Relaxed crystal structures

IrSb3 (Im-3), relaxed in r2SCAN:
{"group": "Im-3", "cell": {"a": 9.326}, "sites": [["Ir", "8c", 0.25, 0.25, 0.25], ["Sb", "24g", 0, 0.3398, 0.1534]]}

IrSiSb (Pmn21), relaxed in r2SCAN:
{"group": "Pmn2_1", "cell": {"a": 3.01, "b": 5.763, "c": 6.407}, "sites": [["Ir", "2a", 0, 0.7805, 0], ["Si", "2a", 0, 0.9373, 0.3458], ["Sb", "2a", 0, 0.5908, 0.6151]]}
